Relaxed structures from a DFT study of randomly placed W vacancies in Al5W (P6322); 6.2 per 100 lattice sites, or 38% of the W sites

They can include metastable forms, forms that only their symmetry keeps from distorting, and reference structures, such as a clean host or a free molecule. Many lattices were held, and may come from another functional. Learned potentials proposed many of the starting structures, and made any amorphous part.

A periodic cell (160 Al and 20 W atoms), relaxed in PBEsol with the lattice free:
180
Lattice="4.869 -8.4094 -8.9175 4.8589 -8.4215 8.9233 -14.6351 -8.4405 0.0142" pbc="T T T"
Al -7.334 -15.393 -6.656
W -4.901 -14.06 -6.701
Al -7.324 -12.64 -6.679
Al -2.477 -12.633 -6.672
Al 0.014 -11.219 -6.682
W 2.41 -9.786 -6.746
Al 0.002 -8.426 -6.669
Al 4.847 -8.397 -6.715
Al 2.494 -7.023 -6.656
Al -4.916 -11.291 -6.639
Al -5.738 -18.242 -4.457
Al -8.145 -16.902 -4.469
Al -0.855 -15.373 -4.479
Al -3.26 -14.106 -4.477
Al 1.509 -14.007 -4.483
Al -8.142 -11.199 -4.455
Al 1.654 -11.207 -4.478
Al 6.465 -11.184 -4.517
Al 4.037 -9.808 -4.521
Al -3.234 -8.42 -4.478
Al 1.664 -8.397 -4.455
Al -0.852 -6.998 -4.472
Al -3.218 -16.842 -4.427
Al -5.767 -15.473 -4.429
Al -10.602 -15.367 -4.411
Al -8.154 -14.089 -4.44
Al -10.555 -12.669 -4.449
Al -5.681 -12.729 -4.411
Al -0.83 -12.578 -4.426
Al 4.131 -12.574 -4.425
Al -3.267 -11.205 -4.422
Al -5.674 -9.873 -4.448
Al -0.847 -9.882 -4.434
Al 1.543 -5.594 -4.449
Al -2.508 -9.811 -2.252
Al -7.29 -21.049 -2.227
W -4.873 -19.66 -2.2
W -0.044 -19.638 -2.206
Al -2.451 -18.264 -2.204
Al -7.297 -18.236 -2.225
Al 2.369 -18.216 -2.201
Al -4.849 -16.878 -2.186
Al -0.018 -16.841 -2.208
Al 4.851 -16.764 -2.21
W -2.453 -15.467 -2.214
W 2.423 -15.409 -2.245
W 7.302 -15.388 -2.224
Al -0.037 -14.08 -2.227
Al -9.753 -14.033 -2.214
Al -4.852 -14.04 -2.186
Al 4.864 -14.035 -2.202
Al -2.509 -12.66 -2.205
Al -7.325 -12.59 -2.207
Al 2.4 -12.648 -2.221
W -9.751 -11.268 -2.229
W -4.913 -11.244 -2.2
Al -12.141 -9.84 -2.179
Al -7.335 -9.826 -2.208
Al 2.455 -9.849 -2.222
Al -4.885 -8.439 -2.222
Al 0.003 -8.439 -2.221
Al 4.837 -8.407 -2.22
W -7.323 -7.04 -2.23
W -2.441 -7.044 -2.211
Al -4.871 -5.704 -2.19
Al -0.045 -5.628 -2.243
Al 2.447 -4.248 -2.225
Al -1.658 -2.759 -0.087
Al -4.049 -23.878 0.04
Al -1.637 -22.457 -0.006
Al -4.11 -21.078 0.01
Al 0.756 -21.006 0.037
Al -1.646 -19.655 0.008
Al 3.246 -19.666 0.017
Al -6.534 -19.595 0.011
Al -4.063 -18.307 0.028
Al 5.622 -18.291 -0.012
Al -8.902 -18.224 0.026
Al 3.242 -16.85 0.004
Al 8.079 -16.876 -0.044
Al -6.556 -16.778 0.045
Al -1.693 -16.843 0
Al -8.933 -15.397 0.002
Al -4.117 -15.393 0.025
Al 0.842 -15.449 0.025
Al -6.521 -14.061 0.031
Al 3.327 -14.07 -0.01
Al 8.114 -14.065 0.023
Al -1.671 -14.024 0.021
Al -8.984 -12.671 0.005
Al 0.693 -12.598 0.013
Al 5.675 -12.581 -0.039
Al 3.264 -11.275 -0.007
Al -11.411 -11.19 0.027
Al -1.603 -11.164 -0.04
Al -8.985 -9.87 0.027
Al -4.065 -9.868 0.004
Al 0.849 -9.833 0.03
Al -1.656 -8.477 -0.02
Al -11.432 -8.434 0.046
Al -6.516 -8.393 0.018
Al -8.923 -6.962 -0.028
Al -4.028 -7.009 0.044
Al 0.878 -7.025 0.031
Al 3.278 -5.713 -0.009
Al -6.452 -5.635 -0.013
Al -1.611 -5.643 0.019
Al -4.109 -4.246 0.009
Al 0.772 -4.229 -0.006
Al 0.803 -1.468 -0.029
Al 0.833 -18.292 0.058
Al 5.74 -15.363 0.05
Al -4.144 -12.649 0.065
Al -6.488 -11.22 0.059
Al 3.248 -8.54 0.065
W -4.9 -22.443 2.222
Al -7.304 -21.039 2.234
Al -4.892 -19.668 2.241
W -2.44 -18.273 2.245
Al -4.881 -16.907 2.246
Al -0.074 -16.842 2.24
Al -7.37 -15.472 2.243
Al -2.454 -15.472 2.23
Al 2.399 -15.433 2.221
Al 2.396 -12.673 2.196
Al -9.734 -11.251 2.232
Al 4.918 -11.184 2.205
W -2.486 -9.822 2.236
Al -4.897 -8.479 2.241
Al -9.704 -8.395 2.23
Al -7.349 -7.022 2.214
Al -2.426 -7.029 2.229
Al 2.426 -6.96 2.241
Al -2.408 -4.182 2.214
Al 2.441 -4.235 2.203
Al -0.081 -2.84 2.173
W -7.284 -18.247 2.283
Al -9.707 -16.823 2.277
W -0.04 -14.081 2.251
W -9.755 -14.047 2.263
Al -7.349 -12.61 2.263
Al -2.404 -12.611 2.266
Al -0.068 -11.264 2.264
Al -4.899 -11.202 2.269
W -7.331 -9.803 2.262
Al -0.071 -8.402 2.252
W -0.012 -5.627 2.264
Al -3.329 -14.097 4.439
Al -10.548 -12.595 4.436
Al 4.037 -12.594 4.39
Al 4.041 -9.823 4.449
Al -3.265 -8.369 4.444
Al 3.985 -6.978 4.442
Al -5.725 -18.314 4.486
Al -8.106 -16.914 4.522
Al -3.276 -16.817 4.455
Al -5.735 -15.416 4.46
Al -0.87 -15.42 4.474
Al -8.115 -14.095 4.455
Al 1.598 -14.057 4.468
Al -5.635 -12.657 4.45
Al -0.716 -12.629 4.542
Al -8.159 -11.208 4.485
Al -3.239 -11.237 4.483
Al 1.643 -11.178 4.473
Al 6.449 -11.225 4.47
Al -5.701 -9.867 4.498
Al -0.819 -9.882 4.5
Al 1.614 -8.411 4.454
Al -0.878 -6.94 4.465
Al 1.563 -5.586 4.497
Al -4.9 -14.038 6.648
Al -4.907 -16.85 6.702
Al -9.778 -16.824 6.703
W -7.348 -15.46 6.711
Al -9.764 -14.047 6.695
Al -7.326 -12.655 6.689
Al -2.498 -12.671 6.699
Al 2.389 -12.655 6.678
Al 2.389 -9.77 6.662

A periodic cell (160 Al and 20 W atoms), relaxed in PBEsol with the lattice free:
180
Lattice="4.8572 -8.4068 8.946 9.722 -0.0018 -8.9521 7.2975 12.6329 8.9613" pbc="T T T"
Al 9.72 -0.049 -6.703
Al 11.34 -2.802 -4.487
Al 6.519 -0.004 -4.451
Al 11.384 0.049 -4.509
Al 8.895 1.392 -4.487
Al 11.309 2.768 -4.488
Al 8.875 -1.394 -4.419
Al 9.735 2.771 -2.252
Al 12.144 -4.22 -2.233
W 9.73 -2.803 -2.229
Al 7.285 -1.411 -2.221
Al 12.151 -1.403 -2.244
Al 4.852 0.02 -2.24
Al 9.775 -0.015 -2.222
W 12.183 1.391 -2.22
Al 12.137 4.175 -2.235
Al 12.111 6.99 -2.232
Al 14.577 8.415 -2.214
Al 12.992 -5.554 0.013
Al 10.498 -4.246 -0.029
Al 8.119 -2.797 0.005
Al 13.072 -2.751 -0.003
Al 5.725 -1.377 -0.013
Al 10.569 -1.447 0.014
Al 3.169 0.014 -0.035
Al 12.975 0 0.003
Al 8.027 0.051 -0.023
Al 10.501 1.44 -0.011
Al 15.421 1.446 0.022
Al 5.653 1.457 -0.01
Al 8.121 2.802 0.009
Al 13.006 2.795 0.031
Al 5.636 4.156 -0.002
Al 10.451 4.232 0.011
Al 15.408 4.231 -0.022
Al 12.961 5.597 0.002
Al 8.173 5.675 -0.008
Al 10.57 7.037 0.024
Al 15.437 6.962 0.013
Al 12.929 8.419 -0.008
Al 15.416 9.85 0.043
Al 12.064 -7.031 2.231
W 9.684 -5.593 2.206
Al 7.268 -4.204 2.215
Al 12.099 -4.164 2.227
Al 4.866 -2.803 2.248
Al 9.715 -2.801 2.233
Al 14.584 -2.753 2.224
W 2.428 -1.403 2.213
W 7.315 -1.422 2.226
W 12.125 -1.389 2.241
Al 4.872 -0.01 2.23
Al 9.703 0.022 2.231
Al 14.575 -0.034 2.234
Al 2.487 1.372 2.231
Al 7.287 1.423 2.238
Al 12.127 1.381 2.233
W 4.849 2.825 2.243
Al 9.718 5.615 2.228
Al 14.598 5.634 2.237
W 7.286 7.003 2.235
Al 14.545 8.437 2.24
Al 12.149 9.842 2.219
Al 17.004 1.369 2.251
W 9.775 2.814 2.268
Al 7.304 4.209 2.261
Al 16.997 4.172 2.258
Al 12.126 4.251 2.259
W 12.165 7.021 2.29
Al 9.744 8.435 2.25
Al 17.027 9.865 2.251
W 14.598 11.211 2.312
Al 11.372 -5.659 4.432
Al 6.455 -5.614 4.449
Al 13.816 1.464 4.447
Al 16.235 8.437 4.448
Al 8.939 -6.947 4.484
Al 4.079 -4.272 4.465
Al 13.778 -4.276 4.466
Al 8.948 -4.229 4.463
Al 16.165 -2.859 4.46
Al 6.432 -2.758 4.463
Al 11.345 -2.756 4.492
Al 3.994 -1.512 4.479
Al 13.735 -1.523 4.501
Al 8.891 -1.366 4.473
Al 6.507 0.002 4.479
Al 11.386 0.021 4.456
Al 16.147 -0.049 4.471
Al 18.584 1.429 4.505
Al 4.088 1.45 4.487
Al 8.865 1.464 4.505
Al 16.221 2.717 4.525
Al 6.457 2.78 4.493
Al 11.418 2.795 4.461
Al 4.137 4.233 4.482
Al 8.964 4.168 4.491
Al 13.853 4.225 4.493
Al 18.613 4.228 4.519
Al 16.177 5.628 4.51
Al 6.438 5.715 4.513
Al 11.349 5.657 4.491
Al 18.596 6.949 4.464
Al 8.909 7.004 4.455
Al 13.817 7.019 4.503
Al 11.363 8.437 4.487
Al 8.883 9.844 4.479
Al 13.732 9.856 4.49
Al 11.307 11.244 4.477
Al 4.852 -5.612 6.721
Al 9.724 -5.575 6.703
Al 7.288 -4.171 6.69
Al 12.145 -4.203 6.713
W 9.722 -2.8 6.701
Al 7.334 -1.384 6.693
Al 12.141 -1.409 6.718
Al 4.859 -0.013 6.69
Al 9.78 -0.007 6.694
Al 14.572 0.009 6.724
W 12.177 1.385 6.704
Al 4.857 2.789 6.74
Al 9.774 2.845 6.72
Al 14.542 2.836 6.726
Al 19.477 2.827 6.742
Al 7.329 4.235 6.685
Al 12.152 4.23 6.717
Al 16.975 4.203 6.75
W 9.75 5.64 6.659
Al 12.149 7.037 6.712
Al 16.944 7.046 6.693
Al 7.352 7.056 6.733
Al 9.723 8.446 6.71
Al 14.579 8.447 6.727
W 7.281 9.846 6.717
W 12.151 9.862 6.717
Al 9.736 11.209 6.71
W 14.565 5.631 6.778
Al 5.698 -4.187 8.928
Al 8.099 -2.74 8.926
Al 5.759 -1.398 8.896
Al 12.944 -0.035 8.934
Al 15.455 1.506 8.947
Al 8.086 2.777 8.948
Al 10.46 4.23 8.947
Al 8.13 5.635 8.932
Al 12.957 5.651 8.937
Al 17.857 5.705 8.914
Al 10.488 7.018 8.93
Al 12.944 8.442 8.931
Al 8.156 11.224 8.924
Al 5.616 -6.983 8.973
Al 8.046 -5.658 8.975
Al 10.564 -1.461 8.953
Al 8.119 0.058 8.956
Al 10.502 1.452 8.956
Al 12.897 2.769 8.977
Al 17.905 2.809 8.956
Al 15.347 4.183 8.967
Al 20.214 4.291 9.012
Al 15.373 7.005 8.976
Al 8.072 8.438 8.984
Al 10.585 9.861 8.959
W 12.138 7.023 11.106
Al 7.347 -4.169 11.181
Al 9.737 -2.801 11.223
W 7.315 -1.4 11.181
Al 9.721 -0.042 11.196
Al 12.162 1.37 11.17
W 14.531 2.822 11.209
Al 17.008 4.224 11.185
Al 12.19 4.254 11.183
Al 9.715 5.623 11.195
Al 14.584 5.626 11.222
Al 9.759 8.436 11.197
Al 11.317 0.023 13.425
Al 11.27 2.819 13.41
Al 11.354 5.609 13.415
Al 8.837 -1.415 13.466
Al 13.892 4.27 13.468
Al 12.188 4.224 15.675

A periodic cell (160 Al and 20 W atoms), relaxed in PBEsol with the lattice free:
180
Lattice="-0.011 -8.4327 8.9277 12.1738 -4.214 -8.9407 9.724 8.4341 8.9168" pbc="T T T"
Al 12.246 -4.2 -6.693
Al 11.342 -5.653 -4.485
Al 8.938 -4.264 -4.489
Al 11.356 -2.817 -4.482
Al 13.907 -4.263 -4.425
Al 13.738 -1.517 -4.427
Al 12.172 -9.896 -2.278
Al 9.7 -5.596 -2.25
W 4.863 -2.793 -2.258
W 9.739 -2.8 -2.268
Al 12.112 -1.394 -2.265
Al 17.054 -1.317 -2.258
Al 9.72 0.006 -2.26
Al 14.583 0.048 -2.274
W 17.021 1.44 -2.281
Al 14.644 -5.629 -2.209
Al 12.147 -4.219 -2.244
Al 7.307 -4.132 -2.218
Al 7.312 -1.395 -2.18
Al 10.469 -7.002 -0.052
Al 17.796 -2.759 -0.062
Al 12.968 -0.053 -0.064
Al 10.628 -9.848 -0.041
Al 12.931 -8.365 -0.036
Al 15.351 -6.956 0.016
Al 8.068 -5.667 -0.027
Al 12.932 -5.576 -0.008
Al 10.457 -4.258 -0.011
Al 5.668 -4.205 -0.007
Al 15.379 -4.146 0.01
Al 3.262 -2.781 -0.05
Al 13.02 -2.772 -0.032
Al 5.75 -1.46 0.031
Al 10.522 -1.455 -0.001
Al 15.447 -1.345 -0.031
Al 3.21 -0.004 -0.019
Al 17.863 0.048 -0.032
Al 8.106 0.055 0.018
Al 15.468 1.425 0.001
Al 10.595 1.453 0.001
Al 17.915 2.77 -0.004
Al 8.169 -2.744 0.055
Al 9.742 -11.225 2.229
W 12.16 -9.855 2.223
Al 9.715 -8.486 2.198
Al 14.551 -8.498 2.233
Al 7.219 -7.068 2.19
Al 12.1 -7.04 2.175
W 4.838 -5.621 2.245
Al 2.482 -4.189 2.222
Al 7.306 -4.245 2.241
Al 12.159 -4.164 2.217
Al 17.02 -4.239 2.204
Al 4.872 -2.836 2.217
Al 14.572 -2.776 2.198
W 2.455 -1.427 2.171
W 12.186 -1.37 2.205
Al 19.544 -0.062 2.186
Al 4.834 0.031 2.224
Al 9.77 0.037 2.228
Al 14.599 0.039 2.227
Al 12.237 1.381 2.223
Al 17.05 1.406 2.242
Al 7.293 1.465 2.212
W 14.608 2.822 2.223
Al 16.98 4.239 2.211
Al 9.759 -2.75 2.26
Al 2.443 1.39 2.283
Al 11.334 -8.374 4.421
Al 16.167 -8.419 4.426
Al 8.898 -6.954 4.387
Al 13.727 -6.959 4.42
Al 6.508 -5.689 4.431
Al 16.147 -5.674 4.422
Al 1.571 -5.612 4.446
Al 11.326 -5.588 4.44
Al 1.63 -2.819 4.449
Al 16.187 -2.831 4.42
Al 4.078 -1.412 4.441
Al 13.823 -1.439 4.428
Al 21.139 0.039 4.433
Al 8.882 1.414 4.408
Al 18.679 1.355 4.437
Al 11.341 2.736 4.415
Al 6.494 2.808 4.435
Al 8.948 4.154 4.426
Al 13.832 4.234 4.439
Al 8.89 -9.876 4.474
Al 6.48 -8.451 4.483
Al 4.039 -7.008 4.473
Al 4.144 -4.225 4.474
Al 13.854 -4.222 4.457
Al 18.642 -4.171 4.459
Al 8.926 -4.139 4.458
Al 6.505 -2.765 4.467
Al 11.294 -2.74 4.469
Al 18.625 -1.476 4.451
Al 8.871 -1.356 4.527
Al 16.282 -0.052 4.474
Al 6.499 0.024 4.458
Al 11.409 0.017 4.452
Al 4.052 1.498 4.519
Al 13.853 1.45 4.503
Al 16.268 2.772 4.488
Al 16.182 5.667 4.454
Al 4.852 -8.452 6.705
W 2.429 -7.018 6.692
W 7.273 -7.033 6.658
W 12.169 -7.043 6.691
Al 9.728 -5.685 6.67
Al 4.866 -5.649 6.692
Al 14.593 -5.616 6.669
Al 19.464 -5.609 6.72
Al 2.493 -4.259 6.705
Al 7.241 -4.253 6.694
Al 12.206 -4.235 6.686
Al 17.021 -4.236 6.707
W 4.846 -2.839 6.699
W 14.596 -2.788 6.714
W 19.477 -2.845 6.721
Al 7.248 -1.453 6.711
Al 17.059 -1.495 6.696
Al 12.204 -1.378 6.678
Al 4.851 0.004 6.708
Al 9.756 0.016 6.695
Al 14.579 -0.011 6.705
Al 19.47 -0.047 6.667
W 12.189 1.404 6.701
Al 9.784 2.825 6.652
Al 14.556 2.868 6.697
Al 12.156 4.222 6.662
Al 7.305 4.283 6.657
W 9.737 5.625 6.657
Al 12.139 7.036 6.653
Al 8.029 2.702 8.841
Al 5.72 -7.052 8.924
Al 0.837 -6.991 8.931
Al 3.251 -5.686 8.931
Al 12.964 -5.678 8.942
Al 8.17 -5.61 8.885
Al 5.574 -4.226 8.91
Al 10.516 -4.227 8.906
Al 15.335 -4.208 8.917
Al 12.95 -2.763 8.891
Al 10.567 -1.489 8.89
Al 5.661 -1.443 8.943
Al 15.456 -1.389 8.916
Al 8.071 -0.071 8.908
Al 12.904 0.011 8.942
Al 17.774 0.017 8.907
Al 10.465 1.473 8.947
Al 15.362 1.475 8.892
Al 12.896 2.799 8.942
Al 10.472 4.213 8.902
Al 8.165 5.655 8.92
Al 10.515 7.022 8.895
Al 20.25 -4.233 8.959
Al 8.154 -2.826 8.953
Al 17.909 -2.829 8.966
W 4.841 -5.61 11.117
Al 7.228 -4.179 11.137
Al 12.198 -4.2 11.143
Al 9.717 -2.788 11.132
Al 14.583 -2.794 11.135
Al 9.706 -0.057 11.15
Al 7.251 1.363 11.096
Al 4.842 -2.82 11.158
W 7.272 -1.413 11.207
W 12.146 -1.403 11.165
W 17.018 -1.417 11.178
Al 14.568 0.001 11.159
Al 12.15 1.394 11.158
Al 9.763 5.635 11.151
Al 11.286 -2.838 13.356
Al 6.414 -2.747 13.388
Al 8.876 -1.454 13.397
Al 13.724 -1.412 13.378
Al 11.319 0.048 13.364
Al 8.864 1.455 13.36
Al 9.705 -0.002 15.599
